Relaxed structures: Zn0.125Cd0.875Te/Zn0.5Mg0.5S0.125Te0.875 on Zn0.25Cd0.75Te(001)

Each layer is strained to the substrate's lattice, and an alloy is one quasirandom cell.

Bulk Zn0.5Mg0.5S0.125Te0.875, strained in its (001) plane (8 Mg, 2 S, 14 Te and 8 Zn atoms), relaxed in r2SCAN+rVV10:
32
Lattice="9.0764 0 0 0 9.0764 0 0 0 11.6984" pbc="T T T"
Zn 4.559 4.537 0.747
Zn 0.01 4.681 0.688
Zn 0.115 8.977 0.788
Mg 4.345 0.03 0.918
S 2.134 0.058 2.127
Te 2.258 4.475 2.095
Te 6.839 4.571 2.135
Te 6.912 9.042 2.175
Zn 2.19 2.126 3.413
Mg 2.213 6.979 3.435
Zn 6.855 2.276 3.525
Zn 6.837 6.796 3.606
Te 4.502 2.225 4.86
Te 0.018 2.323 4.973
Te 4.569 6.822 4.957
Te 9.025 6.737 5.067
Mg 9.048 0.026 6.548
Mg 4.542 4.512 6.523
Zn 9.069 4.499 6.513
Mg 4.571 -0.001 6.567
Te 2.169 4.591 8.011
Te 6.915 4.485 8.093
Te 2.253 9.022 8.105
Te 6.833 0.024 8.196
Mg 2.243 2.298 9.551
Zn 6.873 2.272 9.589
Mg 2.048 6.778 9.759
Mg 7.058 6.784 9.786
Te 4.618 2.322 11.018
Te 9.031 2.26 11.117
Te 4.526 6.779 11.071
S 0.041 6.84 11.217

A superlattice of the two layers (20 Cd, 10 Mg, 3 S, 45 Te and 18 Zn atoms), relaxed in r2SCAN:
96
Lattice="9.0764 0 0 0 9.0764 0 0 0 37.2071" pbc="T T T"
Cd 4.542 4.461 0.677
Cd 4.581 0.049 0.776
Zn 9.036 0.031 0.819
Cd 9.074 4.489 0.756
Te 2.178 0.012 2.292
Te 6.896 0.115 2.413
Te 6.784 4.406 2.424
Te 2.294 4.52 2.371
Cd 2.264 2.24 4.026
Zn 6.823 2.26 4.006
Cd 2.261 6.83 3.985
Cd 6.809 6.801 3.962
Te 4.649 2.259 5.567
Te 8.972 2.274 5.582
Te 4.539 6.804 5.648
Te 9.07 6.796 5.654
Cd 4.552 0.018 7.297
Cd 9.06 0.018 7.29
Cd 4.552 4.508 7.312
Cd 9.064 4.514 7.312
Te 2.264 0.008 8.963
Te 2.26 4.535 8.997
Te 6.817 4.54 9.016
Te 6.81 9.075 8.983
Cd 2.241 2.257 10.678
Cd 6.836 2.252 10.672
Cd 2.239 6.827 10.688
Cd 6.831 6.826 10.68
Te 4.546 2.28 12.309
Te 4.55 6.804 12.335
Te 9.07 2.175 12.401
Te 9.058 6.923 12.423
Cd 4.571 0.017 13.991
Zn 9.053 0.026 13.981
Cd 4.604 4.528 14.013
Cd 9.031 4.54 13.97
Te 2.166 0.006 15.491
Te 6.918 0.102 15.603
Te 2.265 4.552 15.576
Te 6.837 4.456 15.758
Zn 6.864 2.223 17.239
Cd 2.246 2.26 17.197
Cd 2.251 6.836 17.203
Cd 6.844 6.874 17.274
Te 4.635 2.279 18.727
Te 9.011 2.232 18.827
Te 4.513 6.814 18.889
Te 0.045 6.856 18.967
Zn 4.554 4.496 20.199
Zn 9.071 4.502 20.251
Zn 0.131 0.055 20.408
Mg 4.343 0.074 20.438
Te 2.283 4.432 21.633
S 2.17 0.109 21.724
Te 6.797 4.524 21.684
Te 6.883 0.013 21.757
Mg 2.214 6.977 22.969
Zn 2.229 2.144 23.052
Zn 6.824 6.792 23.128
Zn 6.811 2.282 23.164
Te 4.498 2.23 24.542
Te 4.563 6.828 24.522
Te 0.011 2.32 24.575
Te 9.018 6.736 24.609
Mg 9.039 0.003 26.142
Mg 4.55 4.547 26.129
Zn 9.059 4.512 26.097
Mg 4.568 9.047 26.191
Te 2.165 4.598 27.605
Te 6.915 4.508 27.707
Te 2.241 9.015 27.721
Te 6.832 0.018 27.82
Mg 2.246 2.308 29.151
Zn 6.87 2.286 29.205
Mg 2.044 6.765 29.367
Mg 7.041 6.789 29.43
Te 4.609 2.342 30.653
Te 9.038 2.269 30.739
Te 4.51 6.75 30.716
S 0.04 6.826 30.837
Zn 0.012 4.681 32.047
Zn 4.552 4.531 32.145
Zn 0.116 8.97 32.106
Mg 4.342 0.028 32.216
S 2.143 0.037 33.44
Te 2.232 4.48 33.508
Te 6.862 4.572 33.539
Te 6.898 9.028 33.479
Zn 2.175 2.075 34.77
Mg 2.2 7.019 34.831
Zn 6.888 2.227 34.878
Zn 6.842 6.835 34.988
Te 4.511 2.206 36.154
Te 4.57 6.833 36.335
Te 0.024 2.135 36.373
Te 9.015 6.919 36.499
